Relaxed structures: P63/mmc Ti(10-11) on Pnma CaSnO3(010)

4 cells of Ti(10-11) on 2 of CaSnO3(010), with [1-210] along [100]; the film is strained by +4.2% and −3.0% in the plane and −0.5% along its normal. The learned potential PET-MAD placed the film on the substrate, for up to three pairs of terminations. DFT then relaxed up to 6 Å on each side of the interface, with the rest of the substrate held and the rest of the film rigid, and the same atoms of each slab alone.

The interface (Ca20O60Sn20Ti48), relaxed in r2SCAN+rVV10:
148
Lattice="0 5.6828 0 -11.0202 0 0 0 0 44.8" pbc="T T F"
O -7.794 2.615 6.775
O -2.284 2.615 6.775
O -5.982 5.455 6.776
O -0.472 5.455 6.776
Ca -8.137 0.353 6.964
Ca -2.627 0.353 6.964
Ca -5.636 3.196 6.965
Ca -0.126 3.196 6.965
O -9.982 1.751 8.341
O -4.472 1.751 8.341
O -9.302 4.591 8.341
O -3.792 4.591 8.341
Sn -11.002 0.011 8.733
Sn -5.492 0.011 8.733
Sn -8.282 2.852 8.732
Sn -2.772 2.852 8.732
O -7.216 1.102 9.153
O -1.706 1.102 9.153
O -6.557 3.944 9.153
O -1.047 3.944 9.153
O -10.449 0.222 10.707
O -4.939 0.222 10.707
Ca -5.581 2.531 10.72
Ca -0.071 2.531 10.72
O -8.836 3.063 10.707
O -3.326 3.063 10.707
Ca -8.195 5.372 10.721
Ca -2.684 5.372 10.721
O -7.179 1.141 12.25
O -1.668 1.141 12.25
O -6.597 3.982 12.25
O -1.087 3.982 12.25
Sn -5.51 0 12.675
Sn 0 0 12.675
Sn -8.265 2.841 12.675
Sn -2.755 2.841 12.675
O -9.934 1.7 13.1
O -4.423 1.7 13.1
O -9.352 4.542 13.1
O -3.842 4.542 13.1
Ca -8.342 0.306 14.646
Ca -2.832 0.306 14.646
O -7.695 2.624 14.646
O -2.185 2.624 14.646
Ca -10.943 3.147 14.646
Ca -5.433 3.147 14.646
O -6.08 5.465 14.646
O -0.57 5.465 14.646
O -9.934 1.7 16.192
O -4.423 1.7 16.192
O -9.352 4.542 16.192
O -3.842 4.542 16.192
Sn -5.51 0 16.618
Sn 0 0 16.618
Sn -8.265 2.841 16.618
Sn -2.755 2.841 16.618
O -7.179 1.141 17.043
O -1.668 1.141 17.043
O -6.597 3.982 17.043
O -1.087 3.982 17.043
O -10.45 0.218 18.589
O -4.94 0.218 18.589
Ca -5.588 2.535 18.589
Ca -0.077 2.535 18.589
O -8.835 3.059 18.589
O -3.325 3.059 18.589
Ca -8.188 5.377 18.589
Ca -2.678 5.377 18.589
O -7.161 1.131 20.106
O -1.661 1.171 20.121
O -6.597 3.986 20.093
O -1.088 3.984 20.118
Sn -8.229 2.831 20.547
Sn -2.743 2.864 20.566
Sn -5.511 5.669 20.562
Sn -0.034 5.677 20.557
O -9.892 1.656 20.943
O -9.395 4.491 20.936
O -4.397 1.685 21.041
O -3.834 4.555 21.011
Ca -8.361 0.261 22.375
Ca -10.888 3.063 22.437
O -7.569 2.564 22.506
O -6.151 5.419 22.51
Ca -2.97 0.457 22.61
O -2.163 2.691 22.567
Ca -5.332 3.144 22.555
O -0.673 5.507 22.553
O -9.443 4.328 23.801
O -9.707 1.5 23.873
O -4.126 4.671 24.001
O -4.141 1.907 24.308
Sn -8.183 2.833 24.487
Sn -2.624 3.435 24.528
Sn -10.872 5.622 24.47
Sn -5.975 5.469 24.649
O -2.123 1.166 25.794
O -10.78 2.732 26.041
Ti -4.036 1.459 26.152
Ti -6.765 0.906 26.945
Ti -9.638 1.395 26.89
O -5.579 2.547 26.879
O -8.43 5.446 26.886
Ti -1.376 2.517 27.02
Ti -7.205 3.768 26.977
Ti -9.963 4.178 26.959
Ti -4.399 4.238 27.021
Ti -1.608 5.414 26.972
Ti -5.559 2.441 28.988
Ti -8.495 5.464 29.004
Ti -3.045 0.938 29.103
Ti -0.173 1.027 29.149
Ti -8.559 2.57 29.073
Ti -2.936 3.829 29.144
Ti -5.601 5.239 29.247
Ti -0.106 3.897 29.382
Ti -7.217 1.062 31.212
Ti -1.72 2.41 31.247
Ti -7.232 3.878 31.217
Ti -1.71 5.296 31.264
Ti -4.296 1.02 31.527
Ti -9.806 2.441 31.527
Ti -4.296 3.862 31.527
Ti -9.806 5.283 31.527
Ti -0.457 1.022 33.43
Ti -5.967 2.443 33.43
Ti -0.457 3.863 33.43
Ti -5.967 5.284 33.43
Ti -8.519 1.022 33.727
Ti -3.009 2.443 33.727
Ti -8.519 3.863 33.727
Ti -3.009 5.284 33.727
Ti -4.632 1.02 35.642
Ti -10.142 2.441 35.642
Ti -4.632 3.861 35.642
Ti -10.142 5.282 35.642
Ti -1.669 1.019 35.986
Ti -7.18 2.44 35.986
Ti -1.669 3.86 35.986
Ti -7.18 5.281 35.986
Ti -8.867 1.018 37.691
Ti -3.357 2.439 37.691
Ti -8.867 3.86 37.691
Ti -3.357 5.28 37.691
Ti -5.954 1.021 38.002
Ti -0.444 2.442 38.002
Ti -5.954 3.863 38.002
Ti -0.444 5.283 38.002

The strained slab of P63/mmc Ti(10-11) alone (Ti48), relaxed in r2SCAN+rVV10:
48
Lattice="0 5.6828 0 -11.0202 0 0 0 0 25.6" pbc="T T F"
Ti -9.804 0.972 7.244
Ti -4.293 2.392 7.245
Ti -9.804 3.812 7.245
Ti -4.293 5.235 7.246
Ti -6.856 0.977 7.524
Ti -1.345 2.396 7.526
Ti -6.855 3.817 7.528
Ti -1.345 5.238 7.527
Ti -3.038 0.974 9.311
Ti -8.548 2.394 9.31
Ti -3.04 3.815 9.31
Ti -8.55 5.235 9.309
Ti -0.127 0.977 9.586
Ti -5.638 2.398 9.586
Ti -0.129 3.818 9.587
Ti -5.639 5.241 9.586
Ti -7.221 0.977 11.542
Ti -1.711 2.397 11.543
Ti -7.221 3.818 11.543
Ti -1.71 5.239 11.543
Ti -4.274 0.977 11.848
Ti -9.784 2.398 11.848
Ti -4.274 3.819 11.848
Ti -9.784 5.239 11.848
Ti -0.434 0.979 13.751
Ti -5.944 2.399 13.751
Ti -0.434 3.82 13.751
Ti -5.944 5.241 13.751
Ti -8.496 0.979 14.048
Ti -2.986 2.399 14.048
Ti -8.496 3.82 14.048
Ti -2.986 5.241 14.048
Ti -4.609 0.977 15.963
Ti -10.12 2.397 15.963
Ti -4.609 3.818 15.963
Ti -10.12 5.239 15.963
Ti -1.647 0.976 16.306
Ti -7.157 2.396 16.306
Ti -1.647 3.817 16.306
Ti -7.157 5.238 16.306
Ti -8.845 0.975 18.012
Ti -3.334 2.396 18.012
Ti -8.845 3.816 18.012
Ti -3.334 5.237 18.012
Ti -5.932 0.978 18.323
Ti -0.421 2.399 18.323
Ti -5.932 3.82 18.323
Ti -0.421 5.24 18.323
